Relaxed surfaces of CaPtAl (Pnma)

Miller indices refer to the conventional cell with roughly a = 7.2 Å, b = 4.3 Å, c = 7.8 Å. A slab's termination, or an adsorbate's site, needn't be the most stable one. Unless it was free, the lattice is the bulk crystal's, which may come from another functional.

A (101) slab with H added as an adsorbate (Al16Ca16HPt16), relaxed in r2SCAN with the first 24 atoms held:
49
Lattice="8.5557 0 0 0 10.586 0 0 0 23.9739" pbc="T T F"
Ca 3.208 9.931 6.139
Ca 7.486 9.931 6.139
Ca 1.069 4.883 6.417
Ca 5.347 4.883 6.417
Pt 1.069 7.79 6.62
Pt 5.347 7.79 6.62
Al 3.208 2.463 7.15
Al 7.486 2.463 7.15
Pt 1.069 1.148 7.545
Pt 5.347 1.148 7.545
Al 3.208 7.062 7.648
Al 7.486 7.062 7.648
Pt 3.208 4.577 8.5
Pt 7.486 4.577 8.5
Al 1.069 9.315 8.515
Al 5.347 9.315 8.515
Al 1.069 3.178 9.167
Al 5.347 3.178 9.167
Ca 3.208 0.896 9.716
Ca 7.486 0.896 9.716
Pt 3.208 8.504 9.834
Pt 7.486 8.504 9.834
Ca 1.069 6.412 9.932
Ca 5.347 6.412 9.932
Ca 3.233 4.166 11.537
Ca 7.462 4.166 11.537
Pt 1.069 2.072 11.623
Pt 5.347 2.098 11.638
Ca 5.347 9.703 11.74
Ca 1.069 9.668 11.784
Al 3.218 7.406 12.313
Al 7.476 7.406 12.313
Pt 1.069 6.017 12.839
Al 3.211 1.28 12.95
Al 7.483 1.28 12.95
Pt 5.347 6.03 12.997
Al 1.069 3.534 13.759
Al 5.347 3.571 13.859
Pt 3.199 9.44 13.92
Pt 7.495 9.44 13.92
Al 5.347 8.162 14.312
Al 1.069 8.135 14.377
Pt 3.193 2.844 14.826
Pt 7.501 2.844 14.826
Ca 3.108 5.772 15.05
Ca 7.586 5.772 15.05
Ca 1.069 0.704 15.31
Ca 5.347 0.676 15.289
H 1.069 6.994 15.71

A (101) slab with H added as an adsorbate (Al16Ca16HPt16), relaxed in r2SCAN with the first 24 atoms held:
49
Lattice="8.5557 0 0 0 10.586 0 0 0 23.9739" pbc="T T F"
Ca 3.208 9.931 6.139
Ca 7.486 9.931 6.139
Ca 1.069 4.883 6.417
Ca 5.347 4.883 6.417
Pt 1.069 7.79 6.62
Pt 5.347 7.79 6.62
Al 3.208 2.463 7.15
Al 7.486 2.463 7.15
Pt 1.069 1.148 7.545
Pt 5.347 1.148 7.545
Al 3.208 7.062 7.648
Al 7.486 7.062 7.648
Pt 3.208 4.577 8.5
Pt 7.486 4.577 8.5
Al 1.069 9.315 8.515
Al 5.347 9.315 8.515
Al 1.069 3.178 9.167
Al 5.347 3.178 9.167
Ca 3.208 0.896 9.716
Ca 7.486 0.896 9.716
Pt 3.208 8.504 9.834
Pt 7.486 8.504 9.834
Ca 1.069 6.412 9.932
Ca 5.347 6.412 9.932
Pt 1.08 2.077 11.617
Pt 5.337 2.078 11.618
Ca 3.208 4.176 11.574
Ca 7.486 4.18 11.557
Ca 1.064 9.689 11.746
Ca 5.352 9.689 11.746
Al 3.208 7.424 12.297
Al 7.486 7.402 12.292
Al 3.208 1.238 12.934
Al 7.485 1.308 12.928
Pt 1.067 6.057 12.971
Pt 5.349 6.054 12.973
Al 1.016 3.56 13.808
Al 5.399 3.558 13.81
Pt 3.208 9.448 13.94
Pt 7.485 9.455 13.88
Al 1.064 8.168 14.334
Al 5.352 8.166 14.333
Pt 3.206 2.83 14.747
Pt 7.487 2.742 14.922
Ca 3.207 5.728 15.031
Ca 7.486 5.687 15.033
Ca 1.062 0.683 15.355
Ca 5.352 0.681 15.356
H 7.478 1.848 16.356

A (101) slab with CO added as an adsorbate (Al16CCa16OPt16), relaxed in r2SCAN with the first 24 atoms held:
50
Lattice="8.5557 0 0 0 10.586 0 0 0 23.9739" pbc="T T F"
Ca 3.208 9.931 6.139
Ca 7.486 9.931 6.139
Ca 1.069 4.883 6.417
Ca 5.347 4.883 6.417
Pt 1.069 7.79 6.62
Pt 5.347 7.79 6.62
Al 3.208 2.463 7.15
Al 7.486 2.463 7.15
Pt 1.069 1.148 7.545
Pt 5.347 1.148 7.545
Al 3.208 7.062 7.648
Al 7.486 7.062 7.648
Pt 3.208 4.577 8.5
Pt 7.486 4.577 8.5
Al 1.069 9.315 8.515
Al 5.347 9.315 8.515
Al 1.069 3.178 9.167
Al 5.347 3.178 9.167
Ca 3.208 0.896 9.716
Ca 7.486 0.896 9.716
Pt 3.208 8.504 9.834
Pt 7.486 8.504 9.834
Ca 1.069 6.412 9.932
Ca 5.347 6.412 9.932
Ca 3.208 4.179 11.541
Pt 1.063 2.075 11.605
Pt 5.354 2.075 11.605
Ca 7.486 4.152 11.571
Ca 1.097 9.7 11.749
Ca 5.32 9.7 11.749
Al 3.208 7.402 12.312
Al 7.486 7.397 12.286
Al 7.486 1.242 12.897
Al 3.208 1.357 13.009
Pt 1.082 6.006 12.981
Pt 5.335 6.006 12.981
Al 1.136 3.488 13.81
Al 5.28 3.488 13.81
Pt 3.208 9.448 13.927
Pt 7.486 9.426 13.897
Al 1.069 8.13 14.309
Al 5.347 8.13 14.309
Pt 7.486 2.788 14.762
Ca 7.486 5.684 15.022
Pt 3.208 2.779 15.135
Ca 3.208 5.721 15.068
Ca 1.03 0.634 15.326
Ca 5.386 0.634 15.326
C 3.208 2.968 17.019
O 3.208 3.06 18.18

A (101) slab with CO added as an adsorbate (Al16CCa16OPt16), relaxed in r2SCAN with the first 24 atoms held:
50
Lattice="8.5557 0 0 0 10.586 0 0 0 23.9739" pbc="T T F"
Ca 3.208 9.931 6.139
Ca 7.486 9.931 6.139
Ca 1.069 4.883 6.417
Ca 5.347 4.883 6.417
Pt 1.069 7.79 6.62
Pt 5.347 7.79 6.62
Al 3.208 2.463 7.15
Al 7.486 2.463 7.15
Pt 1.069 1.148 7.545
Pt 5.347 1.148 7.545
Al 3.208 7.062 7.648
Al 7.486 7.062 7.648
Pt 3.208 4.577 8.5
Pt 7.486 4.577 8.5
Al 1.069 9.315 8.515
Al 5.347 9.315 8.515
Al 1.069 3.178 9.167
Al 5.347 3.178 9.167
Ca 3.208 0.896 9.716
Ca 7.486 0.896 9.716
Pt 3.208 8.504 9.834
Pt 7.486 8.504 9.834
Ca 1.069 6.412 9.932
Ca 5.347 6.412 9.932
Pt 1.055 2.078 11.615
Pt 5.353 2.077 11.603
Ca 3.206 4.177 11.55
Ca 7.482 4.161 11.565
Ca 1.091 9.703 11.75
Ca 5.328 9.701 11.751
Al 3.209 7.407 12.305
Al 7.485 7.407 12.287
Al 7.468 1.247 12.912
Al 3.23 1.343 12.997
Pt 1.075 6.035 12.972
Pt 5.337 6.018 12.977
Al 1.116 3.537 13.802
Al 5.295 3.5 13.805
Pt 7.489 9.435 13.912
Pt 3.217 9.456 13.914
Al 5.349 8.139 14.311
Al 1.078 8.151 14.319
Pt 7.495 2.806 14.764
Ca 7.486 5.71 15.026
Pt 3.22 2.777 15.055
Ca 3.208 5.73 15.064
Ca 1.037 0.659 15.316
Ca 5.445 0.596 15.445
C 3.708 2.192 16.789
O 4.333 1.492 17.524
